Relaxed surfaces of Hf3Ge (I-4)

Miller indices refer to the conventional cell with roughly a = 10.9 Å, c = 5.4 Å. A slab's termination, or an adsorbate's site, needn't be the most stable one. Unless it was free, the lattice is the bulk crystal's, which may come from another functional.

A (110) slab (8 Ge and 24 Hf atoms), relaxed in r2SCAN:
32
Lattice="5.4328 0 0 2.7164 7.7374 0 0 0 28.871" pbc="T T F"
Hf 5.54 2.508 7.8
Hf 4.219 7.477 7.781
Ge 2.822 2.041 7.855
Hf 2.717 4.772 8.156
Ge 5.404 5.14 8.394
Hf 7.021 7.579 9.101
Hf 4.021 3.057 10.315
Hf 1.145 1.461 10.413
Hf 3.914 6.251 10.706
Hf 6.75 4.678 10.811
Hf 4.189 0.166 12.052
Ge 2.522 2.583 12.546
Hf 5.279 2.999 13.125
Ge 5.541 5.756 13.142
Hf 2.786 5.18 13.564
Hf 1.324 0.255 13.652
Hf 6.757 7.482 15.219
Hf 2.786 2.557 15.307
Ge 5.541 1.981 15.729
Hf 5.279 4.738 15.746
Ge 2.522 5.154 16.325
Hf 4.189 7.572 16.819
Hf 1.317 3.06 18.06
Hf 3.914 1.487 18.165
Hf 6.578 6.276 18.458
Hf 4.021 4.68 18.556
Hf 1.588 0.158 19.77
Ge 5.404 2.598 20.477
Hf 2.717 2.966 20.715
Ge 2.822 5.697 21.016
Hf 4.219 0.261 21.09
Hf 5.54 5.23 21.071

A (100) slab (8 Ge and 24 Hf atoms), relaxed in r2SCAN:
32
Lattice="5.4328 0 0 0 10.9423 0 0 0 25.3105" pbc="T T F"
Ge 2.603 7.704 7.537
Hf 5.398 7.174 7.62
Hf 4.316 0.905 8.345
Hf 1.368 10.033 8.526
Hf 2.799 5.254 8.812
Hf 1.376 2.404 9.154
Ge 0.094 4.987 9.221
Hf 4.07 8.992 9.547
Hf 1.308 7.456 10.303
Ge 2.849 0.461 10.494
Hf 4.034 3.108 10.622
Hf 0.12 0.338 11.099
Hf 3.869 6.381 11.495
Hf 1.454 4.286 11.679
Ge 5.242 8.682 12.239
Hf 2.563 9.383 12.321
Hf 2.563 1.559 12.99
Ge 5.242 2.26 13.071
Hf 1.454 6.656 13.632
Hf 3.869 4.561 13.816
Hf 0.12 10.605 14.212
Hf 4.034 7.835 14.689
Ge 2.849 10.481 14.817
Hf 1.308 3.487 15.008
Hf 4.07 1.951 15.764
Ge 0.094 5.955 16.089
Hf 1.376 8.538 16.157
Hf 2.799 5.688 16.498
Hf 1.368 0.91 16.785
Hf 4.316 10.037 16.965
Hf 5.398 3.768 17.69
Ge 2.603 3.238 17.774

A (101) slab (12 Ge and 36 Hf atoms), relaxed in r2SCAN with the first 18 atoms held:
48
Lattice="8.2004 0 0 0.8998 8.1508 0 0 0 29.4332" pbc="T T F"
Hf 4.432 4.393 12.201
Hf 6.298 7.219 12.366
Ge 1.49 0.757 12.986
Hf 0.898 6.571 13.187
Hf 1.548 3.455 13.614
Hf 7.097 1.68 13.667
Hf 4.025 1.537 13.895
Hf 3.952 6.694 14.198
Hf 6.734 4.792 14.404
Ge 3.913 4.082 14.984
Hf 7.071 7.573 15.45
Hf 0.998 0.469 15.697
Ge 8.315 3.118 15.961
Hf 1.539 5.569 15.965
Ge 3.685 0.285 16.343
Hf 5.714 2.45 16.443
Hf 2.632 2.781 17.067
Hf 4.498 5.607 17.232
Hf 7.239 0.895 7.794
Ge 3.458 2.388 8.067
Hf 1.727 0.263 8.584
Hf 0.737 3.191 8.748
Hf 3.28 5.02 8.896
Hf 5.878 3.161 9.126
Hf 4.843 0.232 9.27
Hf 8.528 6.428 9.555
Ge 5.705 5.729 10.033
Hf 7.988 1.031 10.673
Hf 2.809 2.082 10.832
Ge 1.898 4.731 11.128
Hf 3.361 7.177 11.075
Ge 5.484 1.889 11.495
Hf 7.505 4.138 11.578
Ge 8.776 7.328 17.82
Hf 7.321 4.948 18.065
Hf 5.284 0.11 18.567
Hf 8.004 1.893 18.577
Hf 3.108 8.059 18.749
Hf 5.018 3.163 19.212
Hf 2.163 5.082 19.164
Ge 2.271 2.478 19.932
Hf 5.193 5.971 20.127
Hf 8.271 7.072 20.459
Hf 7.8 4.006 20.761
Ge 6.485 1.551 20.951
Hf 3.938 0.593 21.232
Ge 2.78 6.778 21.3
Hf 0.851 1.05 21.565

A (310) slab (12 Ge and 36 Hf atoms), relaxed in r2SCAN with the first 18 atoms held:
48
Lattice="5.4328 0 0 2.7164 17.3013 0 0 0 25.0278" pbc="T T F"
Hf 4.232 14.665 10.607
Hf 4.06 11.213 10.96
Hf 6.776 9.549 11.219
Hf 1.516 6.097 11.572
Hf 2.608 3.092 11.877
Hf 3.917 8.168 11.996
Hf 6.806 15.442 11.988
Ge 5.284 3.725 12.208
Hf 5.541 0.943 12.451
Ge 2.865 13.229 12.555
Ge 2.865 0.612 13.085
Hf 5.541 12.898 13.188
Ge 5.284 10.116 13.432
Hf 3.917 5.673 13.643
Hf 4.089 15.701 13.652
Hf 2.608 10.749 13.763
Hf 1.516 7.744 14.068
Hf 1.343 4.292 14.421
Hf 3.962 0.628 7.671
Hf 3.975 16.199 7.891
Hf 3.895 12.976 8.346
Hf 5.398 10.081 8.579
Ge 2.643 10.558 8.607
Hf 6.561 15.134 8.639
Hf 1.445 5.164 8.724
Ge 2.983 2.885 9.025
Hf 2.817 7.873 9.13
Ge 5.539 7.511 9.45
Hf 5.643 2.512 9.717
Ge 7.965 17.064 10.007
Hf 6.658 12.592 10.211
Hf 2.549 0.328 10.329
Hf 4.095 5.305 10.254
Hf 4.102 2.599 14.683
Hf 6.927 16.487 15.032
Hf 4.077 8.549 15.397
Hf 2.671 13.44 15.356
Hf 1.252 1.225 15.453
Ge 5.408 14.057 15.693
Hf 5.512 11.317 15.877
Ge 5.533 6.337 16.179
Hf 2.81 5.98 16.494
Ge 2.851 10.956 16.564
Hf 3.996 16.01 16.774
Hf 1.412 8.683 16.913
Ge 2.648 3.31 16.992
Hf 5.397 3.764 17.047
Hf 3.942 0.965 17.244

A (001) slab (16 Ge and 48 Hf atoms), relaxed in r2SCAN:
64
Lattice="10.9423 0 0 0 10.9423 0 0 0 26.0824" pbc="T T F"
Ge 8.703 4.872 7.693
Ge 2.239 6.07 7.693
Hf 0.372 4.088 7.805
Hf 10.571 6.855 7.805
Hf 8.941 2.358 9.009
Hf 3.092 3.565 8.977
Hf 7.85 7.378 8.977
Hf 2.001 8.584 9.009
Hf 1.121 0.917 9.137
Hf 9.821 10.025 9.137
Hf 6.498 4.4 9.246
Hf 4.444 6.542 9.246
Ge 7.621 0.377 10.329
Hf 5.173 1.647 10.279
Ge 0.373 3.249 10.285
Ge 10.569 7.694 10.285
Hf 5.77 9.296 10.279
Ge 3.321 10.566 10.329
Hf 9.385 5.197 10.457
Hf 1.557 5.745 10.457
Hf 4.287 4.534 11.491
Hf 6.656 6.408 11.491
Hf 9.985 1.148 11.692
Hf 2.358 2.026 11.67
Hf 7.496 3.073 11.653
Hf 3.446 7.869 11.653
Hf 8.584 8.917 11.67
Hf 0.957 9.794 11.692
Ge 5.047 2.269 12.905
Ge 5.895 8.674 12.905
Hf 0.301 3.954 13.007
Hf 10.641 6.988 13.007
Hf 6.988 0.301 13.076
Hf 3.954 10.641 13.076
Ge 8.674 5.047 13.177
Ge 2.269 5.895 13.177
Hf 1.148 0.957 14.39
Hf 8.917 2.358 14.412
Hf 3.073 3.446 14.429
Hf 7.869 7.496 14.429
Hf 2.026 8.584 14.412
Hf 9.794 9.985 14.39
Hf 6.408 4.287 14.592
Hf 4.534 6.656 14.592
Hf 5.197 1.557 15.626
Hf 5.745 9.385 15.626
Ge 7.694 0.373 15.797
Ge 0.377 3.321 15.754
Hf 9.296 5.173 15.804
Hf 1.647 5.77 15.804
Ge 10.566 7.621 15.754
Ge 3.249 10.569 15.797
Hf 4.4 4.444 16.836
Hf 6.542 6.498 16.836
Hf 10.025 1.121 16.946
Hf 0.917 9.821 16.946
Hf 2.358 2.001 17.073
Hf 7.378 3.092 17.105
Hf 3.565 7.85 17.105
Hf 8.584 8.941 17.073
Hf 6.855 0.372 18.278
Hf 4.088 10.571 18.278
Ge 4.872 2.239 18.389
Ge 6.07 8.703 18.389

A (141) slab (20 Ge and 60 Hf atoms), relaxed in r2SCAN with the first 24 atoms held:
80
Lattice="11.2373 0 0 -1.3878 12.1377 0 0 0 26.0482" pbc="T T F"
Hf 5.176 2.189 11.01
Hf 5.778 9.462 11.114
Hf 7.586 6.891 11.235
Hf 3.959 6.267 11.299
Ge 0.083 11.411 11.394
Hf -0.077 3.185 12.297
Ge 7.378 11.515 12.269
Ge 9.984 7.763 12.499
Hf 3.142 8.914 12.825
Hf 3.086 3.768 12.881
Hf 6.16 4.64 12.937
Hf 8.274 2.008 13.018
Hf 1.222 6.583 12.95
Hf 4.759 11.663 13.018
Ge 5.612 7.552 13.113
Hf 3.181 0.6 13.244
Hf 9.116 5.071 13.394
Hf 11.106 0.207 13.498
Hf 0.289 9.773 13.619
Hf 7.899 9.15 13.683
Ge 5.41 2.156 13.779
Ge 1.468 2.259 14.654
Hf 3.862 6.067 14.682
Ge 2.686 10.645 14.883
Ge -0.444 5.91 7.541
Ge 2.006 1.947 7.772
Hf 2.063 9.672 7.897
Hf 6.568 2.94 8.207
Hf 7.992 11.183 8.223
Hf 10.232 8.461 8.274
Hf 4.902 10.281 8.274
Hf 4.359 0.861 8.376
Ge 8.992 1.819 8.352
Hf 8.199 5.679 8.359
Hf 5.072 6.945 8.545
Hf -0.024 3.464 8.746
Hf -0.151 11.411 8.709
Hf 3.677 3.991 8.841
Hf 1.858 6.607 8.764
Ge 7.321 8.475 8.77
Hf 7.257 0.307 10.029
Ge 3.45 8.614 9.984
Ge 6.042 4.869 10.092
Hf 10.418 6.036 10.43
Hf 10.407 0.891 10.484
Hf 2.204 1.786 10.566
Hf 8.508 3.669 10.575
Hf 0.783 8.798 10.635
Hf 2.877 11.24 10.63
Ge 1.646 4.654 10.694
Hf 9.043 9.846 10.762
Hf 7.102 11.798 15.241
Hf 6.99 6.631 15.289
Hf 10.097 7.535 15.342
Hf 5.136 9.467 15.314
Hf 0.939 4.896 15.387
Hf 10.094 2.382 15.469
Ge 9.599 10.407 15.47
Hf 7.088 3.474 15.672
Hf 1.854 7.98 15.799
Hf 3.79 3.113 15.903
Hf 5.602 0.524 16.022
Ge 9.34 5.041 16.11
Hf 0.622 12.035 16.122
Hf 7.743 8.951 16.858
Ge 5.372 5.166 17.156
Ge 8.01 1.406 17.389
Hf 10.467 0.117 17.512
Hf 1.2 2.614 17.592
Hf -0.248 9.382 17.632
Hf 2.733 5.466 17.654
Hf 4.814 7.86 17.69
Hf 2.874 10.431 17.712
Hf 5.839 10.901 17.91
Ge 3.595 1.116 17.966
Hf -0.134 6.309 17.978
Hf 7.822 5.994 18.14
Hf 5.783 2.69 18.262
Hf 9.543 3.494 18.306
Ge 1.991 7.975 18.68

A (130) slab (12 Ge and 36 Hf atoms), relaxed in r2SCAN:
48
Lattice="5.4328 0 0 2.7164 17.3013 0 0 0 25.718" pbc="T T F"
Hf 5.433 8.833 7.748
Ge 2.644 8.811 8.047
Hf 3.817 4.704 8.474
Hf 6.974 11.293 8.538
Hf 1.296 6.342 8.79
Ge 0.147 0.528 8.996
Hf 1.314 3.043 9.179
Hf 5.49 17.17 9.27
Ge 2.823 13.344 9.666
Hf 5.53 13.923 9.703
Hf 4.336 10.872 9.773
Hf 4.085 7.469 9.994
Hf 4.053 2.327 10.48
Hf 6.642 8.963 10.63
Ge 5.259 4.927 10.668
Hf 2.643 15.793 10.828
Hf 2.56 5.004 11.27
Hf 6.623 11.775 11.649
Ge 5.315 15.879 11.649
Hf 1.371 1.16 11.676
Hf 4.072 13.263 12.306
Ge 2.871 7.456 12.57
Hf 4.224 9.877 12.567
Hf 5.552 6.772 12.694
Hf 5.552 3.609 13.023
Ge 2.871 2.925 13.148
Hf 4.224 0.504 13.151
Hf 6.789 14.419 13.412
Hf 6.803 9.221 14.042
Ge 2.598 11.803 14.069
Hf 3.906 15.907 14.069
Hf 2.56 5.377 14.448
Hf 5.359 11.889 14.89
Ge 5.259 5.454 15.05
Hf 1.209 1.418 15.088
Hf 4.053 8.054 15.238
Hf 4.085 2.911 15.724
Hf 7.053 16.81 15.945
Hf 2.814 13.759 16.015
Ge 5.54 14.338 16.052
Hf 2.773 10.512 16.448
Hf 1.314 7.338 16.539
Ge 5.579 9.853 16.722
Hf 1.296 4.039 16.928
Hf 3.817 5.677 17.244
Hf 4.258 16.389 17.18
Ge 2.644 1.57 17.67
Hf 5.433 1.548 17.97

A (112) slab (16 Ge and 48 Hf atoms), relaxed in r2SCAN with the first 29 atoms held:
64
Lattice="8.2004 0 0 0 15.4748 0 0 0 24.7208" pbc="T T F"
Hf 3.347 4.735 10.528
Hf 7.198 0.179 10.722
Ge 3.289 1.976 10.78
Hf 0.334 6.253 10.857
Hf 3.697 10.293 10.88
Hf 0.671 9.222 10.975
Hf 0.213 12.408 10.966
Hf 0.697 3.067 11.136
Hf 5.825 3.003 11.398
Hf 5.331 12.919 11.454
Ge 5.713 5.761 11.63
Ge 6.385 10.322 11.552
Hf 1.798 15.296 11.705
Hf 3.339 7.481 12.095
Hf 4.852 0.256 12.626
Ge 1.914 5.153 12.861
Hf 2.447 12.472 13.091
Hf 6.298 7.916 13.285
Ge 2.389 9.714 13.343
Hf 2.797 2.556 13.443
Hf 7.634 13.991 13.42
Hf 7.971 1.484 13.538
Hf 7.514 4.671 13.529
Hf 7.997 10.804 13.699
Hf 4.432 5.181 14.017
Hf 4.925 10.74 13.961
Ge 5.485 2.584 14.115
Ge 4.813 13.498 14.193
Hf 0.898 7.559 14.268
Hf 6.729 0.303 7.688
Ge 3.752 5.27 7.781
Ge 4.316 9.698 8.17
Hf 4.104 12.394 8.152
Hf 8.047 7.834 8.329
Hf 4.53 2.696 8.448
Hf 1.159 4.736 8.462
Hf 1.644 10.72 8.59
Hf 1.022 13.918 8.565
Hf 1.518 1.304 8.747
Ge 7.319 2.661 8.819
Hf 6.782 10.751 8.939
Hf 6.22 5.169 8.988
Ge 6.475 13.469 8.96
Hf 2.666 7.586 9.202
Hf 4.265 15.269 9.457
Hf 5.667 8.011 9.964
Ge 2.82 12.928 10.369
Hf 2.553 15.282 14.714
Hf 3.954 7.977 15.453
Ge 1.076 12.823 15.502
Hf 1.631 4.836 15.628
Hf 5.586 0.218 15.668
Ge 1.438 2.077 15.937
Hf 6.788 6.209 15.918
Hf 6.951 9.191 15.931
Hf 1.84 10.228 15.949
Hf 6.634 12.404 16.052
Hf 7.091 2.997 16.226
Hf 3.971 2.91 16.334
Hf 0.108 15.245 16.292
Hf 3.608 12.989 16.444
Ge 4.539 10.452 16.731
Ge 4.051 5.594 16.839
Hf 1.306 7.487 17.077
